Relaxed surfaces of In3SeS3 (I-43m)

Miller indices refer to the conventional cell with roughly a = 11.0 Å. A slab's termination, or an adsorbate's site, needn't be the most stable one. Unless it was free, the lattice is the bulk crystal's, which may come from another functional.

A (110) slab (24 In, 24 S and 8 Se atoms), relaxed in r2SCAN:
56
Lattice="9.4589 0 0 -3.153 8.918 0 0 0 29.7864" pbc="T T F"
S 8.497 1.831 6.918
Se 2.051 7.275 6.858
In 3.866 8.897 7.491
In 6.657 3.756 8.188
In 0.38 1.41 9.018
Se 2.287 3.218 9.066
S -0.729 5.655 9.236
In 0.963 7.656 9.175
S 5.64 7.997 9.184
S 5.597 1.025 9.396
S -0.639 8.814 10.856
In 3.89 2.24 11.027
S 8.573 2.339 11.017
In 0.757 4.425 10.985
In -2.341 6.665 11.016
In 7.23 0.042 11.192
S 5.526 4.455 11.176
S 2.371 6.707 11.163
S 5.441 1.16 12.936
S 2.439 3.444 12.944
S -0.698 5.519 12.905
In 7.082 3.361 13.025
In 4.054 5.594 12.988
In 0.736 7.833 12.961
Se 5.611 7.776 12.984
S 2.332 6.605 14.837
In 3.878 2.175 14.906
Se 8.629 2.206 14.913
In 0.758 4.381 14.88
S 5.45 4.4 14.95
Se -0.796 8.87 14.874
In 7.14 3.305 16.826
S 2.434 3.447 16.842
In 3.922 5.687 16.799
In 0.808 7.797 16.762
Se 5.461 7.882 16.803
S 5.436 1.181 16.882
S -0.72 5.517 16.85
S 5.533 4.471 18.624
S 2.358 6.695 18.61
In -2.37 6.831 18.595
In 7.064 0.015 18.77
In 3.919 2.189 18.801
In 0.815 4.414 18.759
S -0.652 8.863 18.769
S 8.523 2.335 18.931
S -0.899 5.619 20.39
S 5.574 1.198 20.55
In 6.898 3.46 20.611
S 5.659 7.983 20.603
Se 2.272 3.229 20.721
In 1.203 0.828 20.768
In 1.322 7.529 21.598
In 7.1 6.61 22.296
Se 6.176 4.359 22.928
S -1.106 8.621 22.868

A (110) slab (24 In, 24 S and 8 Se atoms), relaxed in r2SCAN with the first 28 atoms held:
56
Lattice="9.4589 0 0 -3.153 8.918 0 0 0 27.8991" pbc="T T F"
S 5.447 1.159 10.999
S -0.723 5.521 10.999
In 7.131 3.316 11.119
S 2.43 3.436 11.068
In 3.978 5.626 11.078
In 0.749 7.828 11.119
Se 5.525 7.813 11.093
Se 2.343 0 13.006
Se -0.781 2.209 13.006
In 3.902 2.179 13.006
In 0.754 4.405 13.006
S 5.459 4.363 13.006
S 2.294 6.601 13.006
In 7.131 3.316 14.893
S 2.43 3.436 14.944
In 3.978 5.626 14.934
In 0.749 7.828 14.893
Se 5.525 7.813 14.919
S 5.447 1.159 15.013
S -0.723 5.521 15.013
S 5.583 4.419 16.784
S 2.306 6.737 16.784
In 7.06 6.715 16.821
In 3.978 8.894 16.821
In 3.907 2.256 16.914
In 0.825 4.435 16.914
S 8.612 2.278 16.951
S -0.723 8.878 16.951
In 6.642 3.693 6.593
In 1.268 7.493 6.593
Se 2.254 3.188 7.255
S 5.713 8.08 7.274
S 5.634 1.067 7.417
S -0.872 5.667 7.417
In 0.792 1.119 7.894
In 4.047 2.167 9.041
In 0.694 4.538 9.041
S 8.48 2.421 9.053
In 7.037 6.734 9.092
S -0.545 8.802 9.053
In 4.003 8.879 9.092
S 5.52 4.436 9.312
S 2.342 6.683 9.312
S 5.536 1.128 18.684
S -0.782 5.595 18.684
S 5.586 7.9 18.7
Se 2.336 3.303 18.843
In 0.809 1.144 19.02
In 7.115 3.348 19.014
In 0.785 7.824 19.014
In 7.034 0.002 20.483
In -2.343 6.632 20.483
S 8.508 1.932 20.763
S -1.015 8.665 20.763
Se 5.793 4.598 20.961
Se 2.404 6.994 20.961

A (100) slab (24 In, 24 S and 8 Se atoms), relaxed in r2SCAN:
56
Lattice="10.9222 0 0 0 10.9222 0 0 0 22.6588" pbc="T T F"
In 1.367 1.367 6.164
In 9.555 9.555 6.164
Se 7.146 3.776 6.46
Se 3.776 7.146 6.46
S 4.135 1.143 7.209
S 1.143 4.135 7.209
S 9.78 6.787 7.209
S 6.787 9.78 7.209
In 6.883 1.405 7.393
In 9.517 4.039 7.393
In 1.405 6.883 7.393
In 4.039 9.517 7.393
S 9.584 1.338 7.622
S 1.338 9.584 7.622
In 3.985 1.35 9.779
In 1.35 3.985 9.779
In 9.572 6.937 9.779
In 6.937 9.572 9.779
Se 4.008 4.008 9.926
Se 6.914 6.914 9.926
S 6.796 1.21 10.014
S 9.712 4.126 10.014
S 1.21 6.796 10.014
S 4.126 9.712 10.014
In 9.633 1.289 10.102
In 1.289 9.633 10.102
S 1.38 1.38 10.221
S 9.542 9.542 10.221
S 6.841 4.081 12.438
S 4.081 6.841 12.438
S 4.251 1.335 12.645
In 4.172 4.172 12.556
S 1.335 4.251 12.645
S 9.588 6.671 12.645
In 6.75 6.75 12.556
S 6.671 9.588 12.645
Se 9.469 1.453 12.733
Se 1.453 9.469 12.733
In 6.811 1.476 12.88
In 9.446 4.111 12.88
In 1.476 6.811 12.88
In 4.111 9.446 12.88
S 4.123 4.123 15.037
S 6.799 6.799 15.037
In 4.056 1.422 15.266
In 1.422 4.056 15.266
In 9.501 6.866 15.266
In 6.866 9.501 15.266
S 6.604 1.326 15.45
S 9.596 4.318 15.45
S 1.326 6.604 15.45
S 4.318 9.596 15.45
Se 1.685 1.685 16.199
Se 9.237 9.237 16.199
In 6.828 4.094 16.495
In 4.094 6.828 16.495

A (211) slab (36 In, 36 S and 12 Se atoms), relaxed in r2SCAN with the first 34 atoms held:
84
Lattice="9.4589 0 0 0 15.4464 0 0 0 27.717" pbc="T T F"
S 8.736 5.716 11.629
S 8.736 9.73 11.629
S 8.6 2.007 11.725
In 3.978 5.795 11.733
In 3.978 9.651 11.733
S 8.6 13.439 11.725
In 7.055 0 12.746
S 2.294 7.723 12.708
Se 2.372 0 12.776
S 2.306 3.945 12.844
In 7.06 3.908 12.823
S 2.306 11.501 12.844
In 7.06 11.538 12.823
In 0.825 1.887 13.882
In 0.749 5.836 13.936
Se 5.525 5.81 13.921
In 0.749 9.61 13.936
Se 5.525 9.637 13.921
In 0.825 13.559 13.882
S 5.583 1.938 14.003
S 5.583 13.508 14.003
S 8.612 0 14.929
In 3.907 0 14.972
S 8.736 3.778 14.986
In 3.978 3.908 15.002
Se 8.649 7.723 15.026
In 3.978 11.538 15.002
S 8.736 11.668 14.986
S 2.43 2.007 16.088
S 2.43 13.439 16.088
In 7.131 1.928 16.192
S 2.294 5.716 16.184
S 2.294 9.73 16.184
In 7.131 13.518 16.192
In 0.571 13.249 6.475
In 0.983 1.915 6.816
S 5.318 2.087 6.91
S 5.111 5.79 7.313
S 5.209 9.699 7.339
S 8.694 15.36 7.914
In 4.158 3.655 8.373
S 8.505 3.74 8.389
Se 8.52 7.729 8.367
S 8.411 11.692 8.405
In 4.009 7.689 8.535
In 7.006 1.664 8.586
In 3.885 11.376 8.551
Se 2.376 13.364 8.824
In 7.005 5.686 9.072
Se 2.322 2.125 9.347
In 7.009 9.702 9.308
In 7.493 13.781 9.439
S 2.322 9.571 9.548
S 2.319 5.908 9.628
Se 5.706 0.009 10.309
In 0.647 3.808 10.438
In 0.788 11.644 10.396
S 5.57 4.096 10.544
In 0.65 7.681 10.579
S 5.455 7.773 10.626
S 5.525 11.476 10.557
S 5.548 0.01 16.974
S 5.387 3.581 17.244
S 5.431 11.794 17.231
In 0.572 7.769 17.348
In 0.827 4.069 17.504
In 0.737 11.48 17.56
Se 5.488 7.77 17.948
S 8.672 9.673 18.288
In 3.808 13.41 18.318
Se 8.722 13.517 18.299
In 3.718 1.919 18.368
Se 8.607 2.115 18.434
In 3.611 9.429 18.444
S 8.74 5.84 18.48
In 7.069 4.133 19.099
In 3.914 5.949 19.106
S 2.486 3.853 19.411
S 2.58 11.479 19.419
S 2.094 7.683 19.467
In 7.129 11.472 19.671
Se 3.34 15.364 19.881
In 7.313 7.716 20.362
S 5.666 5.121 20.777

A (210) slab (60 In, 60 S and 20 Se atoms), relaxed in r2SCAN with the first 56 atoms held:
140
Lattice="10.9222 0 0 0 24.4229 0 0 0 25.5275" pbc="T T F"
S 1.37 5.541 10.829
In 4.098 5.439 10.902
In 1.429 11.602 10.935
Se 4.108 11.606 10.949
S 9.67 11.599 10.925
Se 1.353 17.723 10.926
In 4.032 17.709 10.931
S 6.714 17.7 10.934
In 1.363 23.755 10.905
In 6.824 23.843 10.876
In 9.559 5.469 10.99
S 6.832 5.594 10.987
S 4.091 23.757 11.031
S 9.552 23.915 10.978
S 1.37 1.733 12.098
In 4.098 1.858 12.095
S 4.091 7.834 12.107
S 9.552 7.992 12.055
Se 9.569 20.143 12.137
In 9.559 1.888 12.183
In 1.363 7.907 12.209
In 6.824 7.995 12.18
Se 6.814 14.027 12.159
In 9.493 14.04 12.154
S 1.252 14.05 12.151
In 6.89 20.148 12.15
S 4.209 20.151 12.16
S 6.832 1.786 12.256
In 6.824 16.428 13.348
In 1.363 16.516 13.318
In 9.559 22.535 13.344
S 6.832 22.637 13.271
S 4.209 4.272 13.367
In 6.89 4.275 13.377
Se 9.569 4.28 13.391
S 1.252 10.373 13.377
Se 6.814 10.396 13.369
In 9.493 10.382 13.373
S 4.091 16.589 13.42
In 4.098 22.565 13.432
S 1.37 22.69 13.429
S 9.552 16.43 13.473
S 9.552 0.507 14.55
S 4.091 0.666 14.497
S 6.832 18.829 14.54
In 9.559 18.954 14.538
In 1.363 0.668 14.622
Se 1.353 6.7 14.601
In 4.032 6.714 14.596
S 6.714 6.723 14.593
In 1.429 12.821 14.593
Se 4.108 12.816 14.579
S 9.67 12.824 14.602
In 4.098 18.984 14.626
In 6.824 0.58 14.651
S 1.37 18.882 14.699
S 10.177 22.933 6.546
Se 7.134 4.751 6.693
In 3.827 16.52 6.885
In 6.841 22.498 6.872
S 3.881 22.55 7.029
S 0.927 4.081 7.069
S 4.569 10.168 7.201
S 0.914 16.274 7.221
Se 9.42 10.352 7.265
In 1.509 22.8 7.446
In 9.491 4.397 7.498
S 7.172 16.463 7.479
In 1.495 6.852 7.576
In 6.878 10.636 7.754
In 9.643 17.087 7.886
S 7.136 13.089 8.121
Se 9.162 19.563 8.117
In 4.049 12.781 8.235
In 9.598 0.039 8.375
Se 7.098 0.582 8.43
In 6.783 6.528 8.539
In 6.791 18.769 8.532
S 4.318 18.976 8.534
In 9.604 12.809 8.594
S 1.213 12.893 8.643
S 1.119 0.697 8.673
S 9.471 6.717 8.725
S 4.246 6.831 8.688
In 4.081 21.446 9.283
In 1.36 3.251 9.473
In 4.121 9.287 9.608
In 1.366 15.363 9.551
S 4.087 15.498 9.602
Se 4.03 3.069 9.691
S 6.935 8.959 9.705
In 9.676 9.141 9.663
In 6.72 15.164 9.688
Se 1.45 21.386 9.725
S 9.649 3.158 9.788
S 9.546 15.205 9.822
S 6.602 21.464 9.801
S 1.366 9.196 9.893
S 1.366 15.227 15.634
S 6.602 2.959 15.727
S 9.546 9.218 15.706
S 9.649 21.265 15.739
Se 1.45 3.037 15.803
In 6.72 9.258 15.84
S 6.935 15.464 15.823
Se 4.03 21.353 15.837
S 4.087 8.925 15.925
In 4.121 15.136 15.92
In 9.676 15.282 15.864
In 1.366 9.06 15.976
In 1.36 21.172 16.054
In 4.081 2.977 16.244
S 4.246 17.592 16.839
S 9.471 17.706 16.802
S 1.213 11.53 16.884
In 9.604 11.614 16.934
S 1.119 23.726 16.854
S 4.318 5.447 16.994
In 6.791 5.654 16.996
In 6.783 17.895 16.988
Se 7.098 23.841 17.097
In 9.598 24.384 17.153
In 4.049 11.641 17.293
Se 9.162 4.86 17.41
S 7.136 11.334 17.406
In 9.643 7.336 17.641
In 6.878 13.787 17.773
S 7.172 7.96 18.048
In 1.495 17.571 17.952
In 9.491 20.025 18.03
In 1.509 1.623 18.081
S 0.914 8.149 18.306
Se 9.42 14.071 18.263
S 4.569 14.255 18.326
S 3.881 1.873 18.498
S 0.927 20.342 18.458
In 3.827 7.903 18.643
In 6.841 1.925 18.656
Se 7.134 19.672 18.834
S 10.177 1.49 18.981
